Relaxed structures: Pm-3n Mo3Si(110) on Pa-3 CuS2(110)

3 cells of Mo3Si(110) on 2 of CuS2(110), with [1-11] along [1-10]; the film is strained by −3.7% and −3.7% in the plane and +2.6% along its normal. The learned potential PET-MAD placed the film on the substrate, for up to three pairs of terminations. DFT then relaxed up to 6 Å on each side of the interface, with the rest of the substrate held and the rest of the film rigid, and the same atoms of each slab alone.

The interface (24 Cu, 72 Mo, 48 S and 24 Si atoms), relaxed in r2SCAN+rVV10:
168
Lattice="0 8.1468 0 -11.5214 0 0 0 0 40.32" pbc="T T F"
S -6.589 6.204 7.092
S -0.828 6.204 7.092
S -6.424 1.282 8.002
S -0.663 1.282 8.002
S -10.852 2.803 7.981
S -5.091 2.803 7.981
Cu -8.569 6.082 8.252
Cu -2.808 6.082 8.252
Cu -8.605 2.111 8.421
Cu -2.844 2.111 8.421
S -10.972 6.169 8.588
S -5.211 6.169 8.588
S -7.99 4.116 9.212
S -2.229 4.116 9.212
Cu -11.432 4.11 9.956
Cu -5.672 4.11 9.956
Cu -5.797 8.136 9.973
Cu -0.036 8.136 9.973
S -9.285 0.772 10.076
S -3.524 0.772 10.076
S -8.052 7.308 10.097
S -2.291 7.308 10.097
S -9.214 4.094 10.855
S -3.453 4.094 10.855
S -6.348 2.044 11.193
S -0.587 2.044 11.193
Cu -8.648 2.05 12.043
Cu -2.887 2.05 12.043
S -6.317 5.263 12.021
S -0.556 5.263 12.021
S -10.941 6.937 12.028
S -5.18 6.937 12.028
Cu -8.631 6.1 12.072
Cu -2.87 6.1 12.072
S -10.94 2.037 12.845
S -5.179 2.037 12.845
S -8.059 0 13.236
S -2.299 0 13.236
Cu -5.761 4.043 14.022
S -9.224 4.877 14.016
Cu -5.747 8.087 14.003
Cu -0.009 0.038 14.092
S -8.05 3.225 14.091
S -2.223 3.258 14.115
Cu -11.477 4.072 14.102
S -3.387 4.92 14.098
S -9.222 0.078 14.907
S -3.464 8.073 14.885
S -6.395 6.067 15.26
S -0.455 6.126 15.312
Cu -8.633 6.198 15.843
Cu -2.84 1.899 15.922
S -5.093 2.745 15.9
S -6.286 1.083 15.954
Cu -2.741 6.158 16.03
Cu -8.562 2.052 16.081
S -0.593 1.224 16.177
S -10.927 2.877 16.22
S -5.072 5.996 16.832
S -10.668 6.122 16.904
Cu -5.921 3.988 17.587
Cu -0.291 4.418 17.917
Cu -5.52 7.923 18.041
S -3.727 1.016 18.113
S -7.603 2.681 18.251
S -2.019 6.268 18.343
S -7.409 7.144 18.8
S -1.388 2.7 18.998
Cu -1.967 0.25 19.364
S -4.657 4.376 19.374
S -9.885 1.326 19.725
S -9.747 5.507 19.742
Mo -7.349 0.965 20.156
Mo -4.371 1.023 20.314
Mo -8.091 3.729 20.293
Mo -3.41 6.141 20.297
Mo -0.532 6.308 20.265
Mo -11.083 3.401 20.363
Mo -7.669 6.335 21.091
Mo -1.974 2.25 21.265
Mo -0.095 0.781 21.386
Mo -3.89 3.53 21.434
Mo -5.858 4.925 21.393
Mo -9.642 7.615 21.387
Mo -9.14 2.241 21.997
Mo -1.474 4.984 22.043
Mo -5.323 7.689 22.048
Mo -2.496 7.672 22.046
Mo -6.335 2.188 22.051
Mo -10.133 4.936 22.118
Si -7.715 0.186 22.963
Si -3.908 1.52 23.034
Si -0.052 2.902 22.979
Si -7.767 4.251 23.018
Si -3.882 5.643 23.007
Si -0.075 6.946 23.028
Mo -1.515 0.841 23.908
Mo -10.122 0.876 23.896
Mo -5.355 3.565 23.896
Mo -2.429 3.582 23.91
Mo -9.171 6.291 23.926
Mo -6.299 6.314 23.879
Mo -5.817 0.863 24.783
Mo -7.736 2.216 24.774
Mo -9.669 3.561 24.779
Mo -0.047 4.936 24.775
Mo -1.985 6.288 24.775
Mo -3.905 7.641 24.794
Mo -3.408 2.234 25.671
Mo -0.543 2.211 25.675
Mo -7.252 4.949 25.672
Mo -4.388 4.926 25.669
Mo -11.089 7.66 25.667
Mo -8.217 7.654 25.672
Si -1.977 0.182 26.559
Si -9.659 1.54 26.558
Si -5.818 2.898 26.559
Si -1.978 4.256 26.558
Si -9.658 5.613 26.559
Si -5.818 6.971 26.558
Mo -7.255 0.864 27.438
Mo -4.382 0.857 27.438
Mo -11.096 3.58 27.438
Mo -8.222 3.572 27.438
Mo -3.415 6.296 27.438
Mo -0.541 6.288 27.438
Mo -0.057 0.861 28.331
Mo -1.978 2.219 28.331
Mo -3.897 3.577 28.331
Mo -5.819 4.935 28.331
Mo -7.738 6.293 28.331
Mo -9.659 7.65 28.331
Mo -9.178 2.217 29.222
Mo -6.297 2.22 29.221
Mo -10.138 4.935 29.221
Mo -1.498 4.932 29.222
Mo -5.338 7.648 29.222
Mo -2.457 7.651 29.221
Si -7.738 0.184 30.092
Si -3.897 1.541 30.09
Si -0.057 2.899 30.092
Si -7.737 4.257 30.09
Si -3.898 5.615 30.092
Si -0.056 6.972 30.09
Mo -10.18 0.804 30.979
Mo -1.456 0.919 30.978
Mo -2.499 3.52 30.979
Mo -5.297 3.635 30.978
Mo -6.34 6.235 30.979
Mo -9.137 6.351 30.978
Mo -5.816 0.86 31.798
Mo -7.735 2.219 31.797
Mo -9.656 3.576 31.798
Mo -0.054 4.934 31.797
Mo -1.975 6.291 31.798
Mo -3.895 7.65 31.797
Mo -3.475 2.13 32.834
Mo -0.472 2.305 32.833
Mo -7.315 4.845 32.834
Mo -4.313 5.021 32.833
Mo -11.156 7.561 32.834
Mo -8.153 7.736 32.833
Si -1.956 0.203 33.439
Si -9.672 1.515 33.439
Si -5.796 2.918 33.439
Si -1.991 4.23 33.439
Si -9.637 5.634 33.439
Si -5.831 6.946 33.439

The strained slab of Pm-3n Mo3Si(110) alone (72 Mo and 24 Si atoms), relaxed in r2SCAN+rVV10:
96
Lattice="0 8.1468 0 -11.5214 0 0 0 0 26.88" pbc="T T F"
Mo -7.236 0.778 6.909
Mo -4.204 0.943 6.909
Mo -11.078 3.494 6.909
Mo -8.044 3.66 6.909
Mo -3.396 6.209 6.909
Mo -0.361 6.374 6.909
Mo -1.879 2.219 7.845
Mo -3.8 3.577 7.85
Mo -5.72 4.934 7.846
Mo -9.56 7.65 7.845
Mo -11.48 0.861 7.851
Mo -7.64 6.292 7.85
Mo -9.064 2.237 8.494
Mo -6.216 2.201 8.494
Mo -10.057 4.917 8.494
Mo -1.383 4.953 8.494
Mo -2.376 7.633 8.494
Mo -5.223 7.668 8.495
Si -7.635 0.193 9.509
Si -3.805 1.529 9.509
Si -11.475 2.909 9.509
Si -7.645 4.245 9.509
Si -3.794 5.624 9.509
Si -11.486 6.96 9.509
Mo -1.415 0.839 10.371
Mo -10.024 0.883 10.371
Mo -5.255 3.554 10.371
Mo -2.344 3.599 10.371
Mo -9.096 6.27 10.371
Mo -6.184 6.314 10.371
Mo -5.72 0.861 11.246
Mo -7.64 2.219 11.246
Mo -9.56 3.577 11.246
Mo -11.48 4.935 11.247
Mo -1.879 6.292 11.246
Mo -3.799 7.65 11.246
Mo -3.309 2.234 12.146
Mo -0.45 2.204 12.146
Mo -7.15 4.949 12.146
Mo -4.29 4.92 12.146
Mo -8.13 7.635 12.146
Mo -10.99 7.665 12.146
Si -1.879 0.182 13.036
Si -9.56 1.54 13.035
Si -5.719 2.898 13.036
Si -1.879 4.256 13.035
Si -9.56 5.614 13.036
Si -5.72 6.972 13.035
Mo -7.157 0.865 13.915
Mo -4.283 0.857 13.914
Mo -10.997 3.58 13.915
Mo -8.124 3.572 13.914
Mo -3.317 6.296 13.915
Mo -0.443 6.288 13.914
Mo -11.48 0.862 14.808
Mo -1.879 2.219 14.808
Mo -3.799 3.577 14.808
Mo -5.72 4.935 14.808
Mo -7.639 6.293 14.808
Mo -9.56 7.651 14.808
Mo -9.08 2.217 15.699
Mo -6.199 2.22 15.698
Mo -10.039 4.936 15.698
Mo -1.399 4.933 15.699
Mo -5.24 7.648 15.699
Mo -2.358 7.651 15.698
Si -7.64 0.184 16.569
Si -3.798 1.541 16.567
Si -11.48 2.9 16.569
Si -7.639 4.257 16.567
Si -3.799 5.615 16.569
Si -11.479 6.973 16.567
Mo -10.082 0.804 17.455
Mo -1.358 0.92 17.455
Mo -2.401 3.52 17.455
Mo -5.198 3.635 17.455
Mo -6.241 6.236 17.455
Mo -9.039 6.351 17.455
Mo -5.717 0.861 18.275
Mo -7.637 2.219 18.274
Mo -9.558 3.576 18.275
Mo -11.477 4.934 18.274
Mo -1.877 6.292 18.275
Mo -3.796 7.65 18.274
Mo -3.376 2.13 19.311
Mo -0.374 2.306 19.31
Mo -7.217 4.846 19.311
Mo -4.214 5.021 19.31
Mo -11.057 7.561 19.311
Mo -8.055 7.737 19.31
Si -1.857 0.203 19.916
Si -9.573 1.515 19.915
Si -5.698 2.919 19.916
Si -1.892 4.231 19.915
Si -9.538 5.634 19.916
Si -5.733 6.946 19.915

The interface (24 Cu, 72 Mo, 48 S and 24 Si atoms), relaxed in r2SCAN+rVV10:
168
Lattice="0 8.1468 0 -11.5214 0 0 0 0 40.32" pbc="T T F"
S -6.589 6.204 6.968
S -0.828 6.204 6.968
S -6.424 1.282 7.878
S -0.663 1.282 7.878
S -10.852 2.803 7.857
S -5.091 2.803 7.857
Cu -8.569 6.082 8.129
Cu -2.808 6.082 8.129
Cu -8.605 2.111 8.297
Cu -2.844 2.111 8.297
S -10.972 6.169 8.464
S -5.211 6.169 8.464
S -7.99 4.116 9.088
S -2.229 4.116 9.088
Cu -11.432 4.11 9.832
Cu -5.672 4.11 9.832
Cu -5.797 8.136 9.85
Cu -0.036 8.136 9.85
S -9.285 0.772 9.952
S -3.524 0.772 9.952
S -8.052 7.308 9.973
S -2.291 7.308 9.973
S -9.214 4.094 10.732
S -3.453 4.094 10.732
S -6.348 2.044 11.069
S -0.587 2.044 11.069
Cu -8.648 2.05 11.919
Cu -2.887 2.05 11.919
S -6.317 5.263 11.897
S -0.556 5.263 11.897
Cu -8.631 6.1 11.948
Cu -2.87 6.1 11.948
S -10.941 6.937 11.905
S -5.18 6.937 11.905
S -10.94 2.037 12.721
S -5.179 2.037 12.721
S -8.059 0 13.112
S -2.299 0 13.112
S -2.231 3.229 13.878
S -8.058 3.272 13.893
Cu -5.768 4.051 13.879
S -3.433 4.86 13.851
Cu -11.493 8.112 13.947
Cu -5.759 8.109 13.917
Cu -11.491 4.055 13.976
S -9.203 4.944 13.991
S -3.43 0.042 14.801
S -9.182 8.129 14.816
S -6.229 6.065 15.122
S -0.647 6.045 15.178
Cu -2.892 6.096 15.732
S -5.166 2.808 15.785
S -6.415 1.185 15.857
Cu -2.796 2.03 15.851
Cu -8.594 2.061 15.876
S -0.548 1.129 15.962
S -10.807 2.748 16.055
Cu -8.514 5.883 16.069
S -4.956 6.004 16.717
S -10.96 6.138 16.843
S -8.156 3.861 17.366
S -2.271 3.594 17.483
Cu -5.928 4.117 17.657
Cu -0.11 4.152 17.665
Cu -0.252 8.014 17.817
S -7.812 6.784 18.11
Cu -6.567 0.49 18.207
S -4.998 1.992 18.501
S -2.281 7.696 18.73
S -8.519 1.518 18.942
S -3.825 5.532 19.316
Si -2.592 3.002 19.534
Si -10.406 0.336 19.585
Si -6.662 5.615 19.588
S -10.573 4.402 19.714
Mo -8.26 3.607 20.01
Mo -0.616 6.393 20.137
Mo -4.161 0.794 20.267
Mo -1.277 1.001 20.339
Mo -5.087 3.655 20.278
Mo -8.987 6.505 20.314
Mo -8.511 0.949 21.294
Mo -0.852 3.668 21.343
Mo -2.76 4.989 21.346
Mo -4.748 6.369 21.314
Mo -6.644 7.71 21.312
Mo -10.457 2.301 21.365
Mo -10.98 7.649 22.023
Mo -3.294 2.22 22.09
Mo -6.158 2.289 22.056
Mo -7.158 4.887 22.053
Mo -9.953 5 22.093
Mo -2.263 7.716 22.113
Si -4.701 0.238 22.994
Si -0.868 1.569 23.002
Si -8.536 2.951 23.029
Si -4.727 4.284 22.98
Si -0.84 5.673 23.017
Si -8.556 7.001 22.982
Mo -9.997 0.882 23.892
Mo -7.105 0.905 23.885
Mo -10.943 3.618 23.918
Mo -2.314 3.602 23.913
Mo -6.178 6.322 23.877
Mo -3.275 6.33 23.9
Mo -2.792 0.898 24.773
Mo -4.706 2.259 24.774
Mo -6.621 3.615 24.78
Mo -8.547 4.974 24.775
Mo -10.459 6.338 24.77
Mo -0.866 7.69 24.768
Mo -9.032 2.252 25.666
Mo -0.383 2.258 25.666
Mo -4.224 4.973 25.666
Mo -1.351 4.968 25.666
Mo -8.064 7.689 25.666
Mo -5.191 7.683 25.666
Si -10.468 0.219 26.546
Si -6.628 1.577 26.545
Si -2.787 2.935 26.546
Si -10.469 4.293 26.545
Si -6.628 5.65 26.546
Si -2.788 7.008 26.545
Mo -4.225 0.901 27.425
Mo -1.351 0.893 27.425
Mo -8.065 3.617 27.425
Mo -5.192 3.609 27.425
Mo -9.032 6.325 27.425
Mo -0.384 6.333 27.425
Mo -8.556 0.891 28.306
Mo -10.473 2.246 28.306
Mo -0.875 3.607 28.306
Mo -2.792 4.961 28.306
Mo -4.716 6.322 28.306
Mo -6.632 7.677 28.306
Mo -6.15 2.25 29.183
Mo -3.261 2.265 29.21
Mo -9.99 4.966 29.183
Mo -7.102 4.981 29.21
Mo -10.942 7.696 29.21
Mo -2.309 7.681 29.183
Si -0.875 1.566 30.048
Si -4.715 4.281 30.048
Si -8.556 6.997 30.048
Si -4.718 0.205 30.054
Si -8.559 2.92 30.054
Si -0.878 5.636 30.054
Mo -7.149 0.842 30.948
Mo -10.989 3.557 30.948
Mo -3.308 6.273 30.948
Mo -9.973 0.916 31.051
Mo -2.293 3.632 31.051
Mo -6.133 6.347 31.051
Mo -4.733 2.239 31.749
Mo -8.573 4.954 31.749
Mo -0.892 7.67 31.749
Mo -2.793 0.864 31.751
Mo -6.633 3.579 31.751
Mo -10.474 6.295 31.751
Mo -0.434 2.189 32.67
Mo -8.938 2.384 32.721
Mo -4.275 4.905 32.67
Mo -1.257 5.1 32.721
Mo -8.115 7.62 32.67
Mo -5.097 7.815 32.721
Si -6.66 1.53 33.447
Si -10.5 4.245 33.447
Si -2.819 6.961 33.447

The strained slab of Pm-3n Mo3Si(110) alone (72 Mo and 24 Si atoms), relaxed in r2SCAN+rVV10:
96
Lattice="0 8.1468 0 -11.5214 0 0 0 0 26.88" pbc="T T F"
Si -10.49 0.179 6.523
Si -2.809 2.895 6.523
Si -6.649 5.611 6.523
Mo -1.234 1.053 7.224
Mo -5.074 3.768 7.224
Mo -8.915 6.484 7.224
Mo -4.269 0.84 7.285
Mo -8.109 3.556 7.285
Mo -0.428 6.271 7.285
Mo -8.565 0.876 8.227
Mo -10.472 2.215 8.227
Mo -0.884 3.592 8.227
Mo -2.791 4.931 8.227
Mo -4.725 6.308 8.227
Mo -6.631 7.647 8.227
Mo -6.138 2.26 8.851
Mo -9.978 4.976 8.851
Mo -2.297 7.691 8.851
Mo -3.317 2.179 9.004
Mo -7.157 4.895 9.004
Mo -10.998 7.611 9.004
Si -4.713 0.206 9.92
Si -0.885 1.546 9.899
Si -8.554 2.921 9.92
Si -4.725 4.262 9.899
Si -0.873 5.637 9.92
Si -8.566 6.978 9.899
Mo -9.997 0.885 10.795
Mo -7.096 0.908 10.773
Mo -10.936 3.623 10.773
Mo -2.316 3.601 10.795
Mo -6.157 6.316 10.795
Mo -3.255 6.339 10.773
Mo -2.784 0.884 11.661
Mo -4.712 2.252 11.666
Mo -6.625 3.599 11.661
Mo -8.552 4.967 11.666
Mo -10.465 6.315 11.661
Mo -0.871 7.683 11.666
Mo -9.028 2.254 12.56
Mo -0.38 2.26 12.56
Mo -4.22 4.975 12.56
Mo -1.347 4.97 12.56
Mo -8.061 7.691 12.56
Mo -5.188 7.685 12.56
Si -10.465 0.221 13.44
Si -6.625 1.579 13.44
Si -2.784 2.937 13.44
Si -10.465 4.295 13.44
Si -6.624 5.652 13.44
Si -2.784 7.01 13.44
Mo -4.221 0.903 14.32
Mo -1.348 0.896 14.319
Mo -8.062 3.619 14.32
Mo -5.188 3.611 14.319
Mo -9.029 6.327 14.319
Mo -0.381 6.335 14.32
Mo -8.553 0.893 15.2
Mo -10.469 2.248 15.2
Mo -0.872 3.609 15.2
Mo -2.788 4.963 15.2
Mo -4.712 6.324 15.2
Mo -6.628 7.679 15.2
Mo -6.146 2.252 16.078
Mo -3.258 2.267 16.104
Mo -9.987 4.968 16.078
Mo -7.098 4.983 16.104
Mo -10.939 7.698 16.104
Mo -2.306 7.684 16.078
Si -4.715 0.207 16.948
Si -0.872 1.568 16.942
Si -8.555 2.922 16.948
Si -4.712 4.284 16.942
Si -0.874 5.638 16.948
Si -8.552 6.999 16.942
Mo -7.145 0.844 17.842
Mo -10.985 3.559 17.842
Mo -3.304 6.275 17.842
Mo -9.97 0.918 17.945
Mo -2.289 3.634 17.945
Mo -6.129 6.349 17.945
Mo -2.789 0.866 18.646
Mo -4.729 2.241 18.643
Mo -6.63 3.582 18.646
Mo -8.569 4.956 18.643
Mo -10.47 6.297 18.646
Mo -0.889 7.672 18.643
Mo -0.431 2.191 19.564
Mo -8.934 2.386 19.615
Mo -4.271 4.907 19.564
Mo -1.253 5.102 19.615
Mo -8.112 7.622 19.564
Mo -5.094 7.818 19.615
Si -6.656 1.532 20.341
Si -10.496 4.247 20.341
Si -2.816 6.963 20.341
